Relaxed structures from a DFT study of the aqueous equilibrium [MoO3(H2SiO4)]²⁻ + H4SiO4 + H2O ⇌ [MoO3(H3SiO4)2(H2O)]²⁻; ligand, in any protonation state: silicate

They can include metastable forms and fragments. Learned potentials proposed many of the starting structures.

A dissolved species (8 H, 1 Mo, 12 O and 2 Si atoms, charge -2, singlet), relaxed in B3LYP-D4 in a continuum of water:
23
pbc="F F F"
Mo 0.157 0.059 1.818
O -0.769 -0.305 -0.195
Si -1.275 -1.711 -0.748
O 0.109 -2.573 -1.113
O -2.188 -2.545 0.339
O -2.246 -1.642 -2.077
O 1.277 1.31 0.564
Si 0.709 2.502 -0.351
O -0.136 3.588 0.573
O 1.854 3.462 -1.045
O -0.232 1.867 -1.545
O 1.794 -1.389 0.715
O -1.012 1.296 2.202
O -0.625 -1.47 2.245
O 1.376 0.194 3.057
H -0.61 3.135 1.297
H -1.815 -2.344 1.234
H -1.86 -1.328 -2.908
H -0.547 0.976 -1.207
H 0.031 -3.519 -1.309
H 2.345 3.094 -1.795
H 1.341 -1.919 0.019
H 2.322 -0.736 0.228

A dissolved species (8 H, 1 Mo, 12 O and 2 Si atoms, charge -2, singlet), relaxed in B3LYP-D4 in a continuum of water:
23
pbc="F F F"
Mo 0.266 0.574 2.099
O -0.952 0.599 0.212
Si -2.111 -0.431 -0.168
O -1.504 -1.927 -0.596
O -3.117 -0.746 1.095
O -2.981 0.173 -1.431
O 1.673 1.154 0.693
Si 1.882 1.092 -0.885
O 0.543 1.548 -1.722
O 3.135 2.074 -1.308
O 2.261 -0.489 -1.258
O 0.925 -1.611 0.96
O -0.243 2.168 2.564
O -1.021 -0.486 2.699
O 1.563 0.19 3.204
H -0.225 1.275 -1.139
H -2.559 -0.717 1.916
H -3.635 -0.404 -1.851
H 2.086 -0.809 -2.155
H -1.011 -1.975 -1.43
H 3.415 2.095 -2.234
H 0.115 -1.962 0.541
H 1.496 -1.386 0.195

A dissolved species (6 H, 1 Mo, 11 O and 2 Si atoms, charge -2, singlet), relaxed in B3LYP-D4 in a continuum of water:
20
pbc="F F F"
Mo -0.079 0.05 1.105
O -2.801 -1.997 -0.313
Si -1.443 -2.759 0.254
O -0.793 -1.872 1.426
O -0.331 -2.984 -0.945
O -1.886 -4.285 0.665
O 2.218 1.362 -1.408
Si 1.503 2.535 -0.507
O 0.685 1.882 0.709
O 0.432 3.428 -1.393
O 2.751 3.507 -0.042
O 0.375 0.142 2.789
O 0.996 -0.657 -0.138
O -1.702 0.53 0.633
H 2.536 4.38 0.319
H -2.695 -4.397 1.185
H 1.886 0.47 -1.125
H 0.326 -2.251 -0.922
H 0.778 3.946 -2.135
H -2.756 -1.032 -0.157

A dissolved species (8 H, 1 Mo, 12 O and 2 Si atoms, charge -2, singlet), relaxed in B3LYP-D4 in a continuum of water:
23
pbc="F F F"
Mo 0.627 -0.101 -1.593
O 0.683 -0.561 2.128
Si 1.709 -1.497 1.27
O 1.332 -1.415 -0.298
O 3.271 -1.067 1.594
O 1.624 -3.085 1.695
O -0.664 0.52 0.26
Si -2.249 0.658 0.115
O -2.591 1.756 -1.075
O -3.054 1.117 1.482
O -2.983 -0.794 -0.211
O 1.775 -0.408 -2.834
O -0.266 1.518 -2.42
O -0.79 -1.008 -2.044
O 1.737 1.311 -0.655
H -2.872 2.004 1.825
H 1.94 -3.34 2.575
H -1.811 1.814 -1.69
H 1.244 1.736 0.061
H 3.489 -0.127 1.506
H 0.277 2.307 -2.271
H -2.477 -1.258 -0.904
H 0.049 -0.08 1.484

A dissolved species (6 H, 1 Mo, 11 O and 2 Si atoms, charge -2, singlet), relaxed in B3LYP-D4 in a continuum of water:
20
pbc="F F F"
Mo -1.842 0.053 0.108
O -0.325 -0.885 1.091
Si 0.969 -0.355 1.868
O 1.341 -1.463 3.024
O 2.308 -0.241 0.893
O 0.691 1.129 2.526
O -1.162 -1.235 -1.457
Si 0.032 -0.264 -1.977
O -0.254 1.032 -1.048
O 1.57 -0.848 -1.791
O -0.121 -0.046 -3.612
O -3.085 -1.025 0.613
O -3.016 0.928 -1.207
O -1.78 1.344 1.277
H 0.653 0.284 -4.09
H 2.223 -1.432 3.423
H 1.914 -0.755 -0.878
H -0.176 1.493 2.241
H 2.622 0.652 0.683
H -2.561 1.635 -1.689

A dissolved species (6 H, 1 Mo, 11 O and 2 Si atoms, charge -2, singlet), relaxed in B3LYP-D4 in a continuum of water:
20
pbc="F F F"
Mo 0.028 -0.229 -0.561
O -3.002 -1.974 1.977
Si -2.94 -1.549 0.38
O -1.406 -1.6 -0.072
O -3.94 -2.554 -0.466
O -3.574 -0.053 0.124
O 4.047 1.322 -1.446
Si 2.841 1.645 -0.362
O 1.443 1.192 -0.983
O 3.147 0.851 1.051
O 2.804 3.271 -0.07
O 0.953 -0.689 0.876
O 0.351 -1.047 -2.07
O -1.203 1.042 -0.512
H -3.876 -2.079 2.381
H -3.865 -3.505 -0.297
H -2.854 0.582 -0.118
H 4.965 1.476 -1.176
H 2.444 0.173 1.217
H 3.637 3.723 0.128

A dissolved species with 12 outer waters (32 H, 1 Mo, 24 O and 2 Si atoms, charge -2, singlet), relaxed in B3LYP-D4 in a continuum of water:
59
pbc="F F F"
Mo -0.207 0.118 2.434
O -1.533 -0.057 0.708
Si -1.691 -1.276 -0.302
O -0.272 -1.359 -1.165
O -1.959 -2.713 0.47
O -2.945 -1.12 -1.358
O 0.441 1.593 1.223
Si 0.477 2.329 -0.192
O -0.613 3.56 -0.305
O 1.938 3.071 -0.409
O 0.201 1.343 -1.492
O 1.587 -0.996 0.797
O -1.426 0.915 3.357
O -0.535 -1.617 2.621
O 1.245 0.315 3.429
H -1.536 3.234 -0.136
H -1.504 -2.693 1.342
H -2.87 -0.314 -1.929
H 0.203 0.366 -1.381
H -0.146 -2.093 -1.83
H 2.68 2.466 -0.162
H 1.073 -1.252 -0.001
H 2.208 -0.299 0.497
O 3.559 1.007 0.313
H 3.797 0.797 1.256
H 4.328 0.747 -0.216
O -0.04 -3.426 -2.847
H -0.679 -4.031 -2.387
H 0.823 -3.861 -2.774
O -2.789 -2.301 4.018
H -1.976 -2.051 3.515
H -2.967 -3.213 3.745
O -2.381 1.261 -2.595
H -2.426 1.386 -3.555
H -1.439 1.406 -2.347
O -1.961 -4.785 -1.452
H -1.909 -4.226 -0.648
H -2.734 -4.404 -1.931
O -4.019 -3.327 -2.636
H -3.674 -2.495 -2.236
H -3.901 -3.213 -3.591
O 1.85 2.84 4.327
H 1.628 1.935 4
H 2.818 2.86 4.341
O 3.462 -2.524 2.089
H 2.743 -2.102 1.558
H 4.055 -2.923 1.435
O 3.903 0.175 2.875
H 2.947 0.265 3.124
H 3.977 -0.781 2.667
O -2.92 2.173 0.117
H -2.443 1.343 0.396
H -3.107 2.014 -0.826
O 2.344 4.332 -2.829
H 2.269 3.85 -1.971
H 2.567 3.648 -3.478
O -0.438 4.89 -2.803
H 0.524 4.747 -2.932
H -0.606 4.466 -1.935

A dissolved species with 12 outer waters (32 H, 1 Mo, 24 O and 2 Si atoms, charge -2, singlet), relaxed in B3LYP-D4 in a continuum of water:
59
pbc="F F F"
Mo -0.482 -0.161 1.512
O -1.895 -0.647 -0.106
Si -2.067 -2.08 -0.802
O -0.742 -2.301 -1.76
O -2.21 -3.289 0.317
O -3.445 -2.25 -1.689
O -0.525 1.578 0.456
Si -1.508 2.534 -0.37
O -2.471 3.43 0.626
O -0.688 3.683 -1.221
O -2.412 1.616 -1.394
O 1.015 -0.742 -0.394
O -1.723 0.257 2.655
O -0.357 -1.924 1.713
O 1.016 0.403 2.253
H -2.379 3.254 1.606
H -1.594 -3.071 1.058
H -3.492 -1.798 -2.544
H -2.345 0.677 -1.054
H -0.492 -3.205 -2.097
H -0.153 3.383 -2.006
H 0.499 -1.322 -1.005
H 1.385 -0.014 -0.947
O 2.375 1.232 -1.705
H 2.619 1.585 -0.802
H 3.191 0.862 -2.076
O 1.23 4.388 0.709
H 0.584 4.269 -0.026
H 1.585 5.284 0.614
O 0.819 2.811 -3.258
H 1.345 3.524 -3.651
H 1.465 2.262 -2.744
O 1.514 -3.854 1.463
H 0.793 -3.178 1.559
H 2.258 -3.33 1.09
O 3.311 -2.026 0.366
H 2.506 -1.539 0.059
H 3.751 -2.316 -0.447
O 2.79 2.058 0.796
H 2.306 2.913 0.786
H 2.208 1.45 1.307
O 0.028 -4.708 -2.629
H 0.78 -4.612 -3.232
H 0.396 -5.139 -1.816
O 0.811 -5.783 -0.259
H 1.466 -6.493 -0.184
H 1.095 -5.073 0.385
O -2.106 2.903 3.225
H -2.096 1.922 3.125
H -1.141 3.109 3.293
O -1.986 -6.044 -0.039
H -1.009 -6.093 -0.094
H -2.15 -5.082 0.064
O -2.171 6.184 0.498
H -2.27 5.204 0.518
H -1.505 6.341 -0.188
O 0.652 3.128 3.19
H 0.797 2.193 2.93
H 0.824 3.633 2.367

A dissolved species with 12 outer waters (30 H, 1 Mo, 23 O and 2 Si atoms, charge -2, singlet), relaxed in B3LYP-D4 in a continuum of water:
56
pbc="F F F"
Mo -0.354 -0.518 -0.451
O -3.115 -3.505 -0.895
Si -1.503 -3.586 -1.238
O -0.626 -2.499 -0.453
O -1.398 -3.448 -2.87
O -0.953 -5.047 -0.703
O 2.209 1.665 -1.953
Si 1.28 2.454 -0.838
O 0.014 1.552 -0.455
O 0.871 3.879 -1.574
O 2.136 2.798 0.523
O -0.24 -0.463 1.309
O 1.096 -0.681 -1.477
O -1.891 -0.201 -1.191
H 3.045 3.196 0.427
H -1.401 -5.855 -0.994
H 1.982 0.697 -1.944
H -0.613 -2.959 -3.249
H 0.862 4.677 -1.024
H -3.668 -3.14 -1.626
O -0.799 0.367 5.523
H -1.214 0.869 6.241
H 0.073 0.811 5.369
O 0.712 -2.073 -3.765
H 0.889 -1.502 -2.972
H 0.459 -1.457 -4.469
O 4.893 2.237 -2.088
H 3.945 1.957 -2.088
H 5.396 1.424 -1.926
O -4.022 -2.512 -3.31
H -3.104 -2.788 -3.511
H -4.583 -3.111 -3.825
O -3.694 -2.039 1.428
H -4.382 -2.525 1.904
H -3.526 -2.574 0.622
O -2.345 2.787 0.053
H -2.195 3.422 0.768
H -1.475 2.323 -0.06
O -1.97 0.894 3.013
H -1.601 0.695 3.901
H -1.386 0.407 2.39
O 2.012 0.715 2.377
H 2.111 1.477 1.763
H 1.216 0.241 2.036
O 1.609 1.525 4.923
H 1.755 1.261 3.974
H 1.519 2.49 4.902
O -1.873 3.992 -2.445
H -2.188 3.615 -1.594
H -0.903 3.989 -2.324
O 0.95 -5.188 1.338
H 1.063 -6.123 1.56
H 0.277 -5.183 0.623
O 4.598 3.795 0.142
H 5.207 3.522 0.845
H 4.842 3.243 -0.644

A dissolved species with 12 outer waters (30 H, 1 Mo, 23 O and 2 Si atoms, charge -2, singlet), relaxed in B3LYP-D4 in a continuum of water:
56
pbc="F F F"
Mo 0.02 -0.663 1.639
O -2.523 -1.912 -0.719
Si -1.868 -2.97 0.368
O -1.286 -2.229 1.676
O -0.664 -3.827 -0.389
O -3.023 -4.061 0.739
O 3.51 1.393 0.013
Si 1.89 1.714 0.077
O 1.179 0.949 1.29
O 1.183 1.267 -1.345
O 1.815 3.35 0.238
O 0.764 -1.065 3.162
O 0.714 -1.425 0.186
O -1.395 0.412 1.727
H 0.894 3.718 0.131
H -3.649 -3.759 1.451
H 3.68 0.419 0.006
H 0.148 -3.282 -0.421
H 1.596 1.617 -2.181
H -1.935 -1.252 -1.165
O 3.657 5.072 -0.875
H 2.962 4.502 -0.466
H 3.174 5.677 -1.457
O -1.157 0.074 -2.009
H -1.199 0.077 -2.976
H -0.258 0.419 -1.773
O 2.426 2.18 -3.552
H 2.039 3.001 -3.892
H 3.286 2.452 -3.136
O -0.734 4.156 -0.079
H -1.322 3.362 -0.18
H -0.852 4.66 -0.898
O 4.678 2.797 -2.12
H 4.433 3.689 -1.782
H 4.409 2.21 -1.38
O -4.521 0.004 -0.28
H -3.906 -0.743 -0.458
H -3.937 0.788 -0.339
O -0.153 -6.468 0.3
H -0.34 -5.533 0.056
H -0.982 -6.935 0.118
O -3.961 -0.337 2.436
H -4.325 -0.189 1.533
H -3.005 -0.127 2.312
O 3.486 -1.825 2.869
H 3.578 -1.711 1.9
H 2.548 -1.594 3.035
O 3.405 -1.343 0.073
H 2.416 -1.458 0.042
H 3.763 -1.904 -0.63
O -2.328 1.924 -0.282
H -1.982 1.403 -1.04
H -2.001 1.4 0.498
O -4.533 -2.996 2.711
H -4.321 -2.026 2.648
H -5.493 -3.052 2.592
